Relaxed surfaces of Ba2GePtNB (Imm2)

Miller indices refer to the conventional cell with roughly a = 5.0 Å, b = 53.0 Å, c = 4.3 Å. A slab's termination, or an adsorbate's site, needn't be the most stable one. Unless it was free, the lattice is the bulk crystal's, which may come from another functional.

A (010) slab (4 B, 8 Ba, 4 Ge, 4 N and 4 Pt atoms), relaxed in r2SCAN+rVV10 with the first 11 atoms held:
24
Lattice="4.4335 0 0 0 4.9766 0 0 0 38.636" pbc="T T F"
Ge 2.266 2.488 12.031
Pt 0.043 2.488 13.108
Ba 2.167 0 14.195
Ba 4.412 2.488 16.447
Ge 2.204 0 17.597
Pt 4.42 0 18.664
Ba 2.199 2.488 19.775
Ba 4.416 0 21.852
Pt 2.203 2.488 22.963
Ge 4.421 2.488 24.03
Ba 2.196 0 25.18
B 0.555 1.249 7.846
N 1.302 2.488 7.83
B 0.555 3.727 7.846
N 1.298 0 7.874
B 2.767 0 7.875
N 3.519 1.243 7.88
B 2.768 2.488 7.888
N 3.519 3.734 7.88
Ba 0.015 0 10.918
Ba 4.415 2.488 27.437
Pt 2.21 0 28.525
Ge 4.427 0 29.602
Ba 2.21 2.488 30.735

A (121) slab (16 B, 32 Ba, 16 Ge, 16 N and 16 Pt atoms), relaxed in r2SCAN+rVV10 with the first 41 atoms held:
96
Lattice="6.665 0 0 -0.3833 26.0386 0 0 0 30.2897" pbc="T T F"
Ba 0.763 2.125 12.516
Ge 5.582 15.369 12.53
B 3.349 25.145 12.539
Ge 4.066 3.251 12.693
Ba 2.255 16.511 12.67
Ba 5.607 18.747 12.936
Pt 2.212 19.816 13.143
N 6.185 25.074 13.092
B 0.95 25.038 13.372
Pt 0.776 9.836 13.489
Ba 4.111 10.939 13.628
Ba 0.778 12.999 13.892
N 3.777 24.967 13.921
Pt 4.109 14.101 14.036
B 5.212 24.935 14.176
Pt 2.596 4.11 14.467
Ba 5.99 5.196 14.536
N 1.372 24.862 14.74
Ba 2.639 7.427 14.844
Ge 0.734 20.674 14.926
Ge 5.966 8.568 14.996
Ba 4.095 21.808 15.038
B 2.791 24.829 14.999
N 5.632 24.757 15.56
Ba 4.479 1.704 15.799
Ge 2.633 14.948 15.814
B 0.4 24.724 15.823
Ge 1.117 2.83 15.976
Ba 5.971 16.09 15.954
Ba 2.658 18.326 16.219
Pt 5.928 19.395 16.426
N 3.236 24.653 16.376
B 4.665 24.617 16.655
Pt 4.492 9.415 16.773
Ba 1.162 10.518 16.911
Ba 4.494 12.578 17.175
N 0.828 24.547 17.205
Pt 1.159 13.68 17.319
B 2.262 24.514 17.46
Pt 6.312 3.689 17.751
Ba 3.041 4.776 17.82
Ba 5.367 6.119 7.602
Ba 2.108 8.511 8.084
Pt 2.093 5.381 8.273
Ge 5.399 9.361 8.403
Ba 3.512 2.658 9.237
Ba 5.414 16.881 9.249
Ge 2.03 15.919 9.313
Ba 2.058 19.256 9.347
Ge 0.367 4.005 9.455
N 2.41 25.912 9.855
Ba 0.573 11.589 9.989
Pt 3.928 10.252 10.149
Pt 5.418 19.906 10.15
Ba 3.901 13.426 10.417
B 3.539 25.573 10.4
N 0.003 25.505 10.644
Pt 0.526 14.659 10.787
B 1.383 25.532 10.865
Pt 5.555 4.583 11.245
Ba 2.475 5.843 11.235
Ba 5.754 7.934 11.459
Ba 0.319 22.212 11.533
N 4.322 25.252 11.478
Ge 2.252 9.219 11.607
Ge 3.654 21.026 11.593
B 5.777 25.281 11.678
N 1.91 25.215 12.28
N 5.114 24.373 17.983
Ge 3.016 8.125 18.276
B -0.138 24.307 18.266
Ba 6.38 6.976 18.431
Ge 4.53 19.851 18.355
Ba 1.064 21.121 18.492
N 2.73 24.256 18.793
Ba 1.394 1.367 19.131
Ge 6.354 14.563 19.094
B 4.161 24.084 19.067
Ge 4.796 2.452 19.151
Ba 3.04 15.659 19.36
N 0.343 23.928 19.554
Pt 1.332 9.314 19.732
B 1.776 23.749 19.794
Pt 2.953 18.928 19.883
Ba 6.298 17.691 20.122
Pt 4.637 13.083 20.206
Ba 4.695 10.006 20.329
N 4.611 23.531 20.298
B 6.043 23.257 20.503
Ba 1.377 12.263 20.63
N 2.246 22.865 20.808
B 3.668 22.748 21.135
B 1.248 21.912 21.39
N -0.115 22.267 21.351
Ge 1.631 19.803 21.729
Ba 4.956 20.591 22.491

A (161) slab (16 B, 32 Ba, 16 Ge, 16 N and 16 Pt atoms), relaxed in r2SCAN+rVV10 with the first 40 atoms held:
96
Lattice="6.665 0 0 -1.15 27.6709 0 0 0 27.7284" pbc="T T F"
Ba 1.508 6.483 11.533
Pt 2.958 11.239 11.617
N 4.652 27.323 11.757
Ba -0.004 2.791 11.931
Ba -0.372 12.277 12.013
Ge 1.1 16.841 11.998
B -0.584 27.222 12.021
Ge 3.3 3.842 12.37
Ba 4.821 8.577 12.361
Ba 4.438 17.917 12.405
Ge -0.8 22.614 12.495
N 2.244 27.023 12.538
Ge 1.483 9.649 12.779
Ba 2.961 14.216 12.758
B 3.678 26.931 12.777
Ba 2.562 23.689 12.873
Pt -0.374 15.252 13.16
Ba 1.124 20.027 13.194
N -0.161 26.727 13.308
Pt 4.395 21.016 13.649
B 1.258 26.633 13.552
N 4.098 26.43 14.08
Pt 1.829 4.256 14.297
B 5.532 26.335 14.327
Ba 5.223 5.295 14.623
Pt 0.009 10.05 14.706
N 1.703 26.135 14.847
Ba 3.712 1.602 15.02
Ba 3.344 11.089 15.103
Ge 4.816 15.653 15.088
B 3.132 26.034 15.111
Ge 0.35 2.654 15.46
Ba 1.872 7.389 15.451
Ba 1.489 16.729 15.495
Ge 2.916 21.426 15.585
N -0.705 25.835 15.628
Ba 0.012 13.028 15.848
Ge 5.199 8.461 15.869
B 0.729 25.743 15.867
Ba -0.387 22.501 15.963
Ba 2.397 3.747 7.981
N 4.314 2.086 8.508
Ba 4.426 7.317 8.454
Pt 0.919 6.488 8.625
Ba 2.76 13.496 8.706
N 1.97 1.382 8.966
B 5.596 2.22 8.985
Ge 5.918 4.529 9.028
Pt 6.093 12.431 8.975
Ge 4.154 17.978 8.954
Ba 1.07 9.809 9.125
Ba 0.944 19.118 9.055
B 3.379 1.243 9.183
Ge 2.327 23.593 9.478
Ge 4.38 10.727 9.641
Ba -0.544 15.44 9.551
N 6.248 1.081 9.746
B 1.041 0.814 9.816
Ba -0.91 24.787 9.756
Ba 4.33 21.113 9.923
Pt 2.677 16.448 10.133
N 3.88 0.393 10.317
B 5.292 0.34 10.544
Pt 0.777 22.159 10.623
N 0.337 27.648 11.009
Pt 4.777 5.258 11.096
B 1.777 27.561 11.243
Pt 3.314 14.096 16.315
Ba 4.727 18.713 16.327
N 3.592 25.558 16.369
Pt 1.499 19.77 16.676
B 5.004 25.459 16.657
N 1.192 25.294 17.153
Pt 5.454 3.135 17.316
B 2.633 25.212 17.385
Pt 3.621 8.817 17.738
Ba 2.004 4.2 17.902
N 5.472 24.893 17.893
B 0.226 24.895 18.239
Ba 0.571 0.598 18.252
Ba 0.186 9.811 18.303
Ge 1.894 14.454 18.287
Ge 3.924 1.669 18.458
Ge 0.125 19.971 18.611
N 3.145 24.654 18.64
Ba 5.213 15.361 18.683
B 4.528 24.06 18.702
Ba 5.363 6.146 18.838
Ge 2.157 7.297 18.936
Pt 0.18 12.753 18.918
Ba 3.541 11.698 19.212
Ba 3.614 21.237 19.182
Pt 5.05 18.382 19.37
B 1.992 24.507 19.361
N 0.706 24.58 19.543
Ba 1.919 17.501 19.777

A (141) slab (16 B, 32 Ba, 16 Ge, 16 N and 16 Pt atoms), relaxed in r2SCAN+rVV10 with the first 48 atoms held:
96
Lattice="6.665 0 0 2.5658 26.6625 0 0 0 31.3735" pbc="T T F"
Ge 1.117 1.526 12.447
B 7.615 23.886 12.597
N 3.777 23.748 13.134
B 5.212 23.684 13.383
Ge 7.399 19.364 13.602
Ge 2.633 13.572 13.778
Ba 4.095 20.476 13.853
N 8.037 23.543 13.934
Pt 4.492 7.963 14.048
Ba 5.971 14.688 14.058
B 2.791 23.478 14.187
Pt 6.312 2.16 14.313
Ba 1.162 9.04 14.321
Ba 3.041 3.23 14.516
Ba 2.658 16.875 14.596
N 5.632 23.338 14.734
Ba 4.494 11.053 14.837
Pt 5.928 17.91 14.933
B 7.065 23.272 14.991
Ba 6.355 5.406 15.096
Pt 7.824 12.128 15.116
Ba 4.095 26.271 15.339
Ge 3.017 6.519 15.387
N 3.236 23.134 15.531
Ge 4.833 0.704 15.654
B 4.665 23.064 15.804
N 7.493 22.926 16.341
B 2.262 22.862 16.589
Ge 4.45 18.542 16.809
Ge 6.349 12.75 16.985
Ba 7.811 19.654 17.06
N 5.088 22.721 17.14
Pt 1.543 7.141 17.255
Ba 3.022 13.866 17.264
B 6.507 22.656 17.393
Pt 3.362 1.338 17.52
Ba 4.878 8.218 17.528
Ba 6.757 2.408 17.723
Ba 6.374 16.053 17.803
N 2.682 22.516 17.941
Ba 1.545 10.231 18.044
Pt 2.979 17.088 18.14
B 4.116 22.45 18.197
Ba 3.405 4.584 18.302
Pt 4.875 11.306 18.322
Ba 7.811 25.449 18.546
Ge 6.732 5.697 18.594
N 6.952 22.312 18.737
Ba 2.383 5.128 7.69
Pt 5.794 4.311 8.311
Ba 5.804 7.407 8.531
Ba 0.537 1.461 8.897
Ge 2.434 8.218 8.943
Ge 4.044 2.832 9.297
N 9.051 25.36 9.304
B 3.505 24.917 9.801
N 6.626 24.98 10.075
B 8.006 24.83 10.236
Ge 5.74 14.591 10.663
Ba 2.452 15.562 10.718
Pt 0.976 8.847 10.806
Ba 4.278 10.177 10.832
N 4.286 24.374 10.785
B 5.753 24.425 11.001
Pt 2.564 3.082 11.17
Ba 5.747 17.915 11.17
Ba 6.196 4.324 11.322
Ba 7.615 11.96 11.405
N 8.546 24.241 11.556
Ba 2.805 6.36 11.775
B 3.289 24.12 11.823
Pt 4.233 13.143 11.945
Ba 4.407 0.522 11.979
Pt 2.494 18.451 12.042
Ge 5.966 7.614 12.102
N 6.173 23.974 12.353
Ge 4.459 26.557 18.742
B 8.379 22.04 18.929
N 4.545 21.857 19.457
B 5.98 21.616 19.659
N 2.194 21.112 19.898
Pt 5.006 6.66 20.144
Ge 3.395 12.007 20.201
Ge 1.81 18.005 20.19
Ba 5.095 18.547 20.193
B 7.812 20.131 20.281
B 3.595 21.061 20.313
N 6.512 20.593 20.451
Ba 6.739 12.918 20.621
Ba 1.771 7.236 20.863
Pt 6.995 16.214 20.99
Pt 1.738 10.323 21.106
Ba 5.073 9.465 21.4
Ba 3.275 15.262 21.599
Ba 2.703 19.311 22.894
Ge 6.125 16.678 23.095

A (031) slab (12 B, 24 Ba, 12 Ge, 12 N and 12 Pt atoms), relaxed in r2SCAN+rVV10 with the first 29 atoms held:
72
Lattice="4.9766 0 0 -2.4883 26.6698 0 0 0 29.4653" pbc="T T F"
Ba 0 11.305 12.431
N -1.247 23.58 12.381
N 1.247 23.58 12.381
Ba 2.488 20.455 12.522
Ba 0 3.345 12.637
Ge 2.488 13.413 12.978
Ge 0 6.63 13.521
Ba 2.488 16.717 13.791
B -1.233 23.214 13.802
B 1.233 23.214 13.802
Ba 2.488 26.249 14.014
Ba 2.488 8.74 14.059
Ge 0 18.788 14.427
N 0 23.027 14.527
N 2.488 23.03 14.519
Pt 2.488 1.716 14.603
Pt 2.488 11.827 14.858
Ba 2.488 4.966 15.373
Ba 0 13.976 15.404
Pt 0 7.111 15.933
B 0 22.663 15.943
B 2.488 22.665 15.936
Pt 0 17.193 16.299
Ge 2.488 0.119 16.487
Ba 0 10.2 16.724
N -1.247 22.475 16.675
N 1.247 22.475 16.675
Ba 2.488 19.349 16.815
Ba 0 2.239 16.931
Ba 0 6.161 7.407
Ge 2.488 4.293 8.346
Ba 2.488 10.808 8.812
Ba 0 1.941 8.974
Ba 2.488 17.855 9.106
Ge 0 8.807 9.404
Ge 0 19.495 10.185
Pt 2.488 3.203 10.502
Pt 2.488 13.208 10.584
Ba 2.488 6.574 10.806
Ba 0 14.969 10.931
N 0 25.145 10.929
B -1.157 26.06 11.066
B 1.157 26.06 11.066
N 2.488 25.419 11.162
Ge 2.488 1.081 11.735
Pt 0 8.324 11.78
B 0 24.036 11.795
B 2.488 24.131 11.845
Pt 0 18.046 12.068
Ge 2.488 12.28 17.223
Ge 0 5.476 17.737
B -1.233 22.025 18.075
B 1.233 22.025 18.075
Ba 2.488 15.164 18.623
Ge 0 17.342 18.646
N 0 21.717 18.711
N 2.488 21.782 18.717
Pt 2.488 0.887 18.757
Ba 2.488 7.592 18.789
Ba 2.488 25.58 18.795
Pt 2.488 10.844 19.141
B 0 20.797 19.958
B 2.488 20.882 19.964
Pt 0 5.741 20.125
Ba 2.488 3.802 20.197
Pt 0 15.756 20.426
N -1.257 20.386 20.449
N 1.257 20.386 20.449
Ba 0 12.237 20.592
Ba 2.488 18.3 21.222
Ge 2.488 9.89 21.354
Ba 0 7.975 22.234

A (031) slab (20 B, 40 Ba, 20 Ge, 20 N and 20 Pt atoms), relaxed in r2SCAN+rVV10 with the first 29 atoms held:
120
Lattice="4.9766 0 0 -2.4883 26.6698 0 0 0 38.0523" pbc="T T F"
Ba 0 10.2 16.724
N -1.247 22.475 16.675
N 1.247 22.475 16.675
Ba 2.488 19.349 16.815
Ba 0 2.239 16.931
Ge 2.488 12.307 17.272
Ge 0 5.525 17.814
Ba 2.488 15.611 18.085
B -1.233 22.109 18.096
B 1.233 22.109 18.096
Ba 2.488 25.143 18.307
Ba 2.488 7.635 18.353
Ge 0 17.682 18.72
N 0 21.922 18.821
N 2.488 21.924 18.812
Pt 2.488 0.611 18.896
Pt 2.488 10.722 19.152
Ba 2.488 3.86 19.666
Ba 0 12.87 19.697
Pt 0 6.005 20.226
B 0 21.557 20.236
B 2.488 21.559 20.23
Pt 0 16.088 20.593
Ge 0 25.683 20.78
Ba 0 9.094 21.018
N -1.247 21.369 20.968
N 1.247 21.369 20.968
Ba 2.488 18.244 21.109
Ba 0 1.134 21.224
Ba 0 6.634 7.233
Ge 2.488 4.71 8.097
Ba 2.488 16.419 8.237
Ba 0 2.401 8.495
Ba 2.488 11.192 8.49
Ge 0 9.227 9.404
Ge 0 18.077 9.596
Pt 2.488 3.382 10.154
Pt 2.488 13.547 10.479
Ba 2.488 6.859 10.618
Ba 0 15.123 11.06
Ba 2.488 19.922 11.08
N 0 25.36 11.154
B -1.169 26.257 11.199
B 1.169 26.257 11.199
N 2.488 25.604 11.35
Ge 2.488 1.363 11.583
Pt 0 8.413 11.722
Ba 0 11.504 11.992
B 0 24.225 12.001
B 2.488 24.303 12.029
Pt 0 18.325 12.064
Ba 0 3.559 12.22
N -1.254 23.734 12.537
N 1.254 23.734 12.537
Ge 2.488 13.563 12.996
Ge 0 6.726 13.499
Ba 2.488 16.886 13.619
Ba 2.488 8.907 13.921
B -1.241 23.132 13.852
B 1.241 23.132 13.852
Pt 2.488 1.699 14.232
Ba 2.488 26.514 14.176
Ge 0 18.933 14.432
N 0 22.895 14.537
N 2.488 22.939 14.553
Pt 2.488 11.937 14.821
Ba 2.488 4.99 15.247
Ba 0 14.037 15.367
Pt 0 7.104 15.928
B 0 22.587 15.94
B 2.488 22.621 15.953
Pt 0 17.288 16.262
Ge 2.488 0.246 16.395
Ge 2.488 11.204 21.553
Ge 0 4.432 22.153
B -1.233 21.073 22.388
B 1.233 21.073 22.388
Ba 2.488 14.395 22.621
Ba 2.488 24.071 22.589
Ba 2.488 6.47 22.874
Ge 0 16.563 23.03
N 0 20.941 23.092
N 2.488 20.931 23.085
Pt 0 26.057 23.243
Pt 2.488 9.549 23.356
Ba 2.488 2.608 24.073
Ba 0 11.543 24.183
B 0 20.625 24.512
B 2.488 20.601 24.509
Pt 0 4.672 24.61
Pt 0 14.808 24.761
Ge 0 24.319 25.01
N -1.245 20.424 25.203
N 1.245 20.424 25.203
Ge 2.488 9.706 25.752
Ba 2.488 16.716 25.796
Ba 2.488 26.484 25.792
Ba 0 7.607 25.888
Ge 0 3.028 26.407
B -1.233 19.76 26.517
B 1.233 19.76 26.517
Ge 0 14.578 27.134
N 0 19.357 27.102
N 2.488 19.452 27.142
Ba 2.488 22.928 27.112
Pt 0 24.991 27.329
Ba 2.488 12.355 27.496
Ba 2.488 5.003 27.585
Pt 2.488 8.479 27.846
B 0 18.294 28.221
B 2.488 18.404 28.269
N -1.26 17.819 28.653
N 1.26 17.819 28.653
Pt 0 3.17 28.814
Ba 2.488 1.246 28.97
Pt 0 13.179 29.088
Ba 0 9.678 29.588
Ba 2.488 15.754 29.626
Ge 2.488 7.354 30
Ba 0 5.414 30.957

A (011) slab (12 B, 24 Ba, 12 Ge, 12 N and 12 Pt atoms), relaxed in r2SCAN+rVV10 with the first 26 atoms held:
72
Lattice="4.9766 0 0 -2.4883 25.9223 0 0 0 28.5403" pbc="T T F"
Ba 2.488 22.562 11.806
Ba 0 2.601 12.317
Pt 2.488 4.806 12.544
B -1.233 25.496 12.611
B 1.233 25.496 12.611
Ba 2.488 8.138 12.765
Pt 0 10.347 12.962
Ba 0 13.524 13.231
N 2.488 25.432 13.349
Ge 2.488 15.693 13.422
N 0 25.431 13.357
Ba 2.488 19.086 13.677
Ge 0 21.234 13.96
Ge 2.488 3.543 14.667
Ba 0 5.707 14.753
B 0 25.306 14.813
B 2.488 25.307 14.807
Ge 0 9.094 15.081
Ba 2.488 11.264 15.262
Pt 2.488 14.441 15.539
N -1.247 25.242 15.567
N 1.247 25.242 15.567
Ba 0 16.65 15.721
Pt 0 19.971 16.071
Ba 2.488 22.183 16.223
Ba 0 2.222 16.735
Ba 0 4.309 7.175
Ba 2.488 8.988 7.998
Ba 0 14.025 8.224
Pt 2.488 5.696 8.292
Ba 2.488 19.307 8.689
Pt 0 10.916 8.753
Ge 2.488 15.99 8.955
B 1.33 1.953 9.41
B 3.647 1.953 9.41
N 2.488 1.029 9.457
N 0 1.344 9.63
Ge 0 21.19 9.652
Ge 2.488 3.731 9.807
Ba 0 6.132 10.339
B 2.488 0.112 10.521
B 0 0.21 10.545
Ge 0 9.438 10.68
Ba 2.488 11.756 10.701
Pt 2.488 14.848 11.107
Ba 0 16.986 11.173
N -1.254 25.7 11.186
N 1.254 25.7 11.186
Pt 0 20.174 11.77
Pt 2.488 4.432 16.898
B -1.231 24.96 17.015
B 1.231 24.96 17.015
Ba 2.488 7.703 17.353
Pt 0 9.881 17.4
N 0 24.718 17.675
N 2.488 24.813 17.681
Ba 0 12.933 17.823
Ge 2.488 15.197 17.849
Ba 2.488 18.398 18.44
Ge 0 20.502 18.368
B 0 24.004 19.049
B 2.488 24.098 19.047
Ge 2.488 3.655 19.107
Ge 0 8.745 19.55
N -1.257 23.67 19.591
N 1.257 23.67 19.591
Pt 2.488 13.79 19.807
Ba 0 5.494 19.996
Ba 2.488 10.688 20.32
Pt 0 19.028 20.254
Ba 0 15.737 20.498
Ba 2.488 21.759 20.722

A (121) slab (16 B, 32 Ba, 16 Ge, 16 N and 16 Pt atoms), relaxed in r2SCAN+rVV10 with the first 35 atoms held:
96
Lattice="6.665 0 0 -0.3833 26.0386 0 0 0 28.4127" pbc="T T F"
Ba 4.84 19.589 11.843
Pt 1.446 20.658 12.05
N 5.418 25.915 11.999
B 0.183 25.88 12.279
Pt 0.009 10.678 12.396
Ba 3.344 11.78 12.535
Ba 0.012 13.841 12.799
N 3.011 25.809 12.829
Pt 3.342 14.943 12.943
B 4.445 25.777 13.083
Pt 1.829 4.951 13.374
Ba 5.223 6.038 13.443
N 0.605 25.704 13.647
Ba 1.872 8.269 13.751
Ge -0.033 21.516 13.833
Ge 5.199 9.409 13.903
Ba 3.329 22.65 13.946
B 2.025 25.671 13.906
N 4.865 25.599 14.467
Ba 3.712 2.546 14.706
Ge 1.867 15.79 14.721
B -0.367 25.565 14.73
Ge 0.35 3.672 14.884
Ba 5.205 16.932 14.861
Ba 1.891 19.168 15.126
Pt 5.162 20.237 15.333
N 2.469 25.495 15.283
B 3.899 25.459 15.563
Pt 3.725 10.257 15.68
Ba 0.395 11.359 15.818
Ba 3.728 13.42 16.082
N 0.061 25.388 16.112
Pt 0.393 14.522 16.226
B 1.496 25.356 16.367
Pt 5.545 4.531 16.658
Ba 2.881 3.243 7.635
N 4.347 1.342 8.214
Ge 1.235 16.735 8.2
Ba 4.645 17.703 8.161
Ba 1.27 20.092 8.23
Ge 6.295 3.811 8.323
B 5.594 1.721 8.685
N 1.987 0.993 8.902
Ba 6.377 12.192 8.993
B 3.388 0.793 9.11
Pt 4.648 20.732 9.068
Ba 1.094 6.529 9.367
Ba 3.093 14.289 9.382
Pt 3.1 11.235 9.511
N 6.257 0.839 9.733
Pt 6.435 15.405 9.658
B 1.053 0.611 9.847
Pt 4.931 5.146 9.855
N 3.886 0.276 10.436
Ba 4.592 8.657 10.357
Ge 2.877 21.845 10.481
Ba 6.211 23.08 10.475
Ge 1.342 9.778 10.557
B 5.302 0.3 10.67
N 1.491 0.046 11.201
Ge 3.108 4.852 11.326
B 2.928 0.001 11.446
Ge 4.86 16.161 11.405
Ba 0.229 3.059 11.459
Ba 1.538 17.389 11.523
Ba 2.078 5.696 16.814
N 4.35 25.283 16.895
Ba 5.449 7.8 17.091
Ge 2.162 9.029 17.194
Ge 4.004 21.125 17.235
B 5.765 25.204 17.186
N 1.961 25.19 17.711
Ba 0.616 22.129 17.953
B 3.395 25.064 17.979
Ba 0.77 2.133 18.119
Ge 5.634 15.196 18.092
Ge 4.028 3.371 18.152
Pt 2.517 19.527 18.288
Ba 2.228 16.264 18.428
N 6.235 24.89 18.499
Ba 5.508 18.429 18.742
B 1.009 24.882 18.835
Pt 0.587 9.715 18.968
Ba 3.918 10.813 19.235
Pt 3.885 13.78 19.164
N 3.882 24.544 19.229
B 5.278 24.106 19.337
Pt 2.307 4.474 19.596
Ba 0.593 12.811 19.753
N 1.49 24.404 20.045
B 2.808 24.084 20.113
Ba 5.738 5.082 20.374
Ge 5.795 8.395 20.446
Ge 1.466 19.638 20.366
Ba 2.376 7.47 20.527
Ba 4.397 21.712 20.774
